Relaxed structures: Fm-3m Ag(100) on Pnma SrZnO2(100)

9 cells of Ag(100) on 2 of SrZnO2(100), with [01-3] along [010]; the film is strained by +4.5% and −3.7% in the plane and +0.2% along its normal. The learned potential PET-MAD placed the film on the substrate, for up to three pairs of terminations. DFT then relaxed up to 6 Å on each side of the interface, with the rest of the substrate held and the rest of the film rigid, and the same atoms of each slab alone.

The interface (Ag54O56Sr28Zn28), relaxed in r2SCAN+rVV10:
166
Lattice="-6.6658 0 0 -3.3329 -11.318 0 0 0 46.08" pbc="T T F"
O -5.83 -5.391 6.642
O -2.498 -5.391 6.642
Zn -7.496 -4.35 6.734
Zn -4.163 -4.35 6.734
Sr -7.497 -7.26 7.303
Sr -4.164 -7.26 7.303
O -7.503 -3.026 8.008
O -4.17 -3.026 8.008
O -9.164 -8.534 8.408
O -5.831 -8.534 8.408
Zn -4.165 -1.532 9.198
Zn -0.832 -1.532 9.198
Sr -5.833 -4.172 9.437
Sr -2.5 -4.172 9.437
O -7.499 -6.155 9.576
O -4.166 -6.155 9.576
O -5.832 -0.516 9.628
O -2.499 -0.516 9.628
Sr -7.499 -9.888 9.886
Sr -4.166 -9.888 9.886
Zn -5.832 -7.191 9.908
Zn -2.499 -7.191 9.908
O -7.501 -2.894 10.821
O -4.168 -2.894 10.821
O -5.834 -8.428 11.364
O -2.501 -8.428 11.364
Sr -5.833 -1.483 12.146
Sr -2.5 -1.483 12.146
Zn -7.499 -4.185 12.258
Zn -4.166 -4.185 12.258
O -7.499 -10.861 12.464
O -4.166 -10.861 12.464
O -5.833 -5.202 12.578
O -2.5 -5.202 12.578
Zn -9.165 -9.844 12.784
Zn -5.833 -9.844 12.784
Sr -7.499 -7.147 12.857
Sr -4.166 -7.147 12.857
O -4.166 -2.743 13.679
O -0.833 -2.743 13.679
O -9.165 -8.575 14.259
O -5.833 -8.575 14.259
Sr -5.833 -4.171 15.081
Sr -2.5 -4.171 15.081
Zn -4.166 -1.474 15.154
Zn -0.833 -1.474 15.154
O -7.499 -6.115 15.36
O -4.166 -6.115 15.36
O -5.833 -0.456 15.474
O -2.5 -0.456 15.474
Zn -5.833 -7.133 15.68
Zn -2.5 -7.133 15.68
Sr -7.499 -9.83 15.752
Sr -4.166 -9.83 15.752
O -7.499 -2.916 16.575
O -4.166 -2.916 16.575
O -5.833 -8.402 17.154
O -2.5 -8.402 17.154
Zn -7.499 -4.185 18.049
Zn -4.166 -4.185 18.049
Sr -5.833 -1.488 17.977
Sr -2.5 -1.488 17.977
O -7.499 -10.861 18.255
O -4.166 -10.861 18.255
O -5.833 -5.202 18.369
O -2.5 -5.202 18.369
Zn -9.165 -9.844 18.575
Zn -5.833 -9.844 18.575
Sr -7.499 -7.147 18.648
Sr -4.166 -7.147 18.648
O -4.166 -2.743 19.47
O -0.833 -2.743 19.47
O -9.165 -8.575 20.05
O -5.833 -8.575 20.05
Sr -5.833 -4.171 20.872
Sr -2.5 -4.171 20.872
Zn -4.166 -1.474 20.945
Zn -0.833 -1.474 20.945
O -7.499 -6.115 21.151
O -4.166 -6.115 21.151
O -5.833 -0.456 21.265
O -2.5 -0.456 21.265
Zn -5.834 -7.151 21.444
Zn -2.498 -7.152 21.446
Sr -7.498 -9.845 21.58
Sr -4.166 -9.846 21.576
O -7.496 -2.894 22.35
O -4.167 -2.893 22.353
O -5.833 -8.425 22.915
O -2.497 -8.427 22.919
Zn -7.491 -4.154 23.787
Zn -4.163 -4.151 23.792
Sr -5.829 -1.443 23.81
Sr -2.496 -1.447 23.824
O -7.497 -10.812 24.088
O -4.164 -10.817 24.082
O -5.827 -5.19 24.134
O -2.496 -5.188 24.109
Sr -7.503 -7.149 24.316
Sr -4.159 -7.146 24.284
Zn -9.167 -9.813 24.517
Zn -5.828 -9.807 24.507
O -4.155 -2.795 25.269
O -0.828 -2.795 25.26
O -5.81 -8.326 25.719
O -2.505 -8.339 25.742
Sr -2.482 -4.078 26.377
Sr -5.824 -4.018 26.387
O -7.515 -5.997 26.98
O -4.161 -5.957 27.035
Zn -5.843 -7.078 27.063
Zn -2.556 -7.188 27.174
Ag -8.98 -9.232 29.11
Ag -6.408 -10.533 29.187
Ag -0.475 -0.45 29.22
Ag -4.894 -8.083 29.287
Ag -7.511 -6.697 29.262
Ag -3.561 -5.436 29.282
Ag -4.57 -1.723 29.251
Ag -1.986 -2.898 29.397
Ag -6.118 -4.138 29.504
Ag -8.457 -11.086 31.222
Ag -6.969 -8.628 31.227
Ag -2.887 -7.384 31.243
Ag -4.364 -9.905 31.276
Ag -5.507 -6.151 31.321
Ag -1.481 -4.874 31.33
Ag -4.023 -3.574 31.334
Ag -2.568 -1.003 31.311
Ag -6.628 -2.226 31.364
Ag -6.444 -10.469 33.343
Ag -9.011 -9.237 33.327
Ag -4.928 -8.009 33.34
Ag -7.533 -6.752 33.345
Ag -3.478 -5.492 33.347
Ag -6.075 -4.207 33.335
Ag -1.997 -2.937 33.348
Ag -4.583 -1.666 33.344
Ag -0.512 -0.402 33.371
Ag -8.47 -11.122 35.396
Ag -4.396 -9.865 35.396
Ag -6.988 -8.607 35.396
Ag -2.915 -7.35 35.396
Ag -5.507 -6.092 35.396
Ag -1.433 -4.835 35.396
Ag -4.026 -3.577 35.396
Ag -6.618 -2.319 35.396
Ag -2.544 -1.062 35.396
Ag -6.439 -10.495 37.447
Ag -9.031 -9.237 37.447
Ag -4.958 -7.98 37.447
Ag -7.55 -6.722 37.447
Ag -3.476 -5.465 37.447
Ag -6.069 -4.207 37.447
Ag -1.995 -2.95 37.447
Ag -4.587 -1.692 37.447
Ag -0.514 -0.434 37.447
Ag -8.475 -11.122 39.457
Ag -4.402 -9.865 39.457
Ag -6.994 -8.607 39.457
Ag -2.92 -7.35 39.457
Ag -5.513 -6.092 39.457
Ag -1.439 -4.835 39.457
Ag -4.031 -3.577 39.457
Ag -6.624 -2.319 39.457
Ag -2.55 -1.062 39.457

The strained slab of Fm-3m Ag(100) alone (Ag54), relaxed in r2SCAN+rVV10:
54
Lattice="-6.6658 0 0 -3.3329 -11.318 0 0 0 24" pbc="T T F"
Ag -6.427 -10.502 6.916
Ag -9.019 -9.244 6.916
Ag -4.945 -7.987 6.916
Ag -7.538 -6.729 6.916
Ag -3.464 -5.472 6.916
Ag -6.056 -4.214 6.916
Ag -1.983 -2.957 6.916
Ag -4.575 -1.699 6.916
Ag -0.501 -0.442 6.916
Ag -8.464 -11.132 8.926
Ag -4.39 -9.874 8.926
Ag -6.982 -8.617 8.926
Ag -2.909 -7.359 8.926
Ag -5.501 -6.102 8.926
Ag -1.427 -4.844 8.926
Ag -4.02 -3.587 8.926
Ag -6.612 -2.329 8.926
Ag -2.538 -1.071 8.926
Ag -6.426 -10.504 10.977
Ag -9.018 -9.246 10.977
Ag -4.944 -7.989 10.977
Ag -7.536 -6.731 10.977
Ag -3.463 -5.474 10.977
Ag -6.055 -4.216 10.977
Ag -1.982 -2.959 10.977
Ag -4.574 -1.701 10.977
Ag -0.5 -0.444 10.977
Ag -8.46 -11.133 13.023
Ag -4.386 -9.876 13.023
Ag -6.978 -8.618 13.023
Ag -2.905 -7.361 13.023
Ag -5.497 -6.103 13.023
Ag -8.089 -4.846 13.023
Ag -4.016 -3.588 13.023
Ag -6.608 -2.331 13.023
Ag -2.534 -1.073 13.023
Ag -6.429 -10.506 15.075
Ag -9.021 -9.249 15.075
Ag -4.948 -7.991 15.075
Ag -7.54 -6.734 15.075
Ag -3.466 -5.476 15.075
Ag -6.059 -4.218 15.075
Ag -1.985 -2.961 15.075
Ag -4.577 -1.703 15.075
Ag -0.504 -0.446 15.075
Ag -8.465 -11.134 17.084
Ag -4.392 -9.876 17.084
Ag -6.984 -8.619 17.084
Ag -2.91 -7.361 17.084
Ag -5.503 -6.104 17.084
Ag -1.429 -4.846 17.084
Ag -4.021 -3.588 17.084
Ag -6.614 -2.331 17.084
Ag -2.54 -1.073 17.084

The interface (Ag54O56Sr28Zn28), relaxed in r2SCAN+rVV10:
166
Lattice="-6.6658 0 0 -3.3329 -11.318 0 0 0 46.08" pbc="T T F"
O -7.497 -10.738 6.631
O -4.165 -10.738 6.631
Sr -5.831 -1.295 6.854
Sr -2.498 -1.295 6.854
Zn -9.164 -9.725 7.015
Zn -5.831 -9.725 7.015
O -4.165 -2.712 7.81
O -0.832 -2.712 7.81
O -9.168 -8.655 8.489
O -5.835 -8.655 8.489
Sr -5.835 -4.201 9.234
Sr -2.502 -4.201 9.234
Zn -4.166 -1.519 9.384
Zn -0.833 -1.519 9.384
O -5.833 -0.504 9.461
O -2.5 -0.504 9.461
O -7.5 -6.012 9.64
O -4.167 -6.012 9.64
Zn -5.832 -7.122 9.674
Zn -2.499 -7.122 9.674
Sr -7.5 -9.762 9.892
Sr -4.167 -9.762 9.892
O -7.503 -2.892 10.749
O -4.17 -2.892 10.749
O -5.833 -8.391 11.293
O -2.501 -8.391 11.293
Zn -7.499 -4.185 12.175
Zn -4.166 -4.185 12.175
Sr -5.834 -1.484 12.155
Sr -2.501 -1.484 12.155
O -7.499 -10.861 12.382
O -4.166 -10.861 12.382
O -5.833 -5.202 12.496
O -2.5 -5.202 12.496
Zn -9.165 -9.844 12.702
Zn -5.833 -9.844 12.702
Sr -7.499 -7.147 12.774
Sr -4.166 -7.147 12.774
O -4.166 -2.743 13.597
O -0.833 -2.743 13.597
O -9.165 -8.575 14.176
O -5.833 -8.575 14.176
Sr -5.833 -4.171 14.999
Sr -2.5 -4.171 14.999
Zn -4.166 -1.474 15.071
Zn -0.833 -1.474 15.071
O -7.499 -6.115 15.277
O -4.166 -6.115 15.277
O -5.833 -0.456 15.391
O -2.5 -0.456 15.391
Zn -5.833 -7.133 15.597
Zn -2.5 -7.133 15.597
Sr -7.499 -9.83 15.67
Sr -4.166 -9.83 15.67
O -7.499 -2.916 16.492
O -4.166 -2.916 16.492
O -5.833 -8.402 17.072
O -2.5 -8.402 17.072
Sr -5.833 -1.488 17.894
Sr -2.5 -1.488 17.894
Zn -7.499 -4.185 17.967
Zn -4.166 -4.185 17.967
O -7.499 -10.861 18.173
O -4.166 -10.861 18.173
O -5.833 -5.202 18.287
O -2.5 -5.202 18.287
Zn -9.165 -9.844 18.493
Zn -5.833 -9.844 18.493
Sr -7.499 -7.147 18.565
Sr -4.166 -7.147 18.565
O -4.166 -2.743 19.388
O -0.833 -2.743 19.388
O -9.165 -8.575 19.967
O -5.833 -8.575 19.967
Sr -5.833 -4.171 20.79
Sr -2.5 -4.171 20.79
Zn -4.166 -1.474 20.862
Zn -0.833 -1.474 20.862
O -7.499 -6.115 21.068
O -4.166 -6.115 21.068
O -5.833 -0.456 21.182
O -2.5 -0.456 21.182
Sr -7.498 -9.829 21.371
Sr -4.165 -9.829 21.369
Zn -5.833 -7.09 21.368
Zn -2.499 -7.091 21.368
O -7.5 -2.925 22.291
O -4.165 -2.924 22.295
O -5.831 -8.405 22.785
O -2.499 -8.403 22.788
Sr -5.832 -1.552 23.66
Sr -2.504 -1.556 23.684
O -5.833 -5.296 23.929
O -2.5 -5.29 23.935
Zn -7.498 -4.199 23.897
Zn -4.17 -4.199 23.904
O -7.496 -10.845 24.055
O -4.161 -10.847 24.066
Zn -9.161 -9.802 24.099
Zn -5.827 -9.803 24.095
Sr -7.497 -7.124 24.313
Sr -4.164 -7.12 24.299
O -4.175 -2.669 25.117
O -0.817 -2.662 25.101
O -9.152 -8.635 25.683
O -5.827 -8.632 25.674
Sr -7.475 -10.076 26.593
Sr -4.152 -10.028 26.6
Zn -4.259 -1.839 26.733
Zn -0.883 -1.768 26.68
O -2.536 -0.704 26.994
O -5.864 -0.683 27.069
Ag -4.457 -3.762 29.126
Ag -5.971 -6.282 29.249
Ag -1.904 -5.06 29.212
Ag -7.053 -2.624 29.234
Ag -2.942 -1.268 29.2
Ag -3.397 -7.564 29.299
Ag -5.677 -0.005 29.299
Ag -7.481 -8.737 29.47
Ag -4.949 -9.994 29.562
Ag -2.458 -3.146 31.238
Ag -5.03 -1.936 31.249
Ag -6.959 -10.774 31.333
Ag -2.839 -9.448 31.349
Ag -8.059 -6.836 31.349
Ag -3.951 -5.605 31.256
Ag -6.528 -4.41 31.282
Ag -0.968 -0.707 31.325
Ag -5.446 -8.062 31.394
Ag -4.892 -10.067 33.346
Ag -7.479 -8.801 33.355
Ag -3.401 -7.524 33.362
Ag -6.001 -6.244 33.389
Ag -1.934 -4.992 33.365
Ag -4.501 -3.768 33.352
Ag -7.079 -2.541 33.361
Ag -3.01 -1.288 33.366
Ag -5.621 -0.03 33.367
Ag -6.917 -10.687 35.414
Ag -2.843 -9.429 35.414
Ag -5.435 -8.172 35.414
Ag -8.028 -6.914 35.414
Ag -3.954 -5.657 35.414
Ag -6.546 -4.399 35.414
Ag -2.473 -3.142 35.414
Ag -5.065 -1.884 35.414
Ag -0.991 -0.626 35.414
Ag -4.886 -10.06 37.465
Ag -7.478 -8.802 37.465
Ag -3.405 -7.545 37.465
Ag -5.997 -6.287 37.465
Ag -1.923 -5.029 37.465
Ag -4.516 -3.772 37.465
Ag -7.108 -2.514 37.465
Ag -3.034 -1.257 37.465
Ag -5.627 0.001 37.465
Ag -6.922 -10.687 39.474
Ag -2.849 -9.43 39.474
Ag -5.441 -8.172 39.474
Ag -8.033 -6.914 39.474
Ag -3.96 -5.657 39.474
Ag -6.552 -4.399 39.474
Ag -2.478 -3.142 39.474
Ag -5.071 -1.884 39.474
Ag -0.997 -0.627 39.474
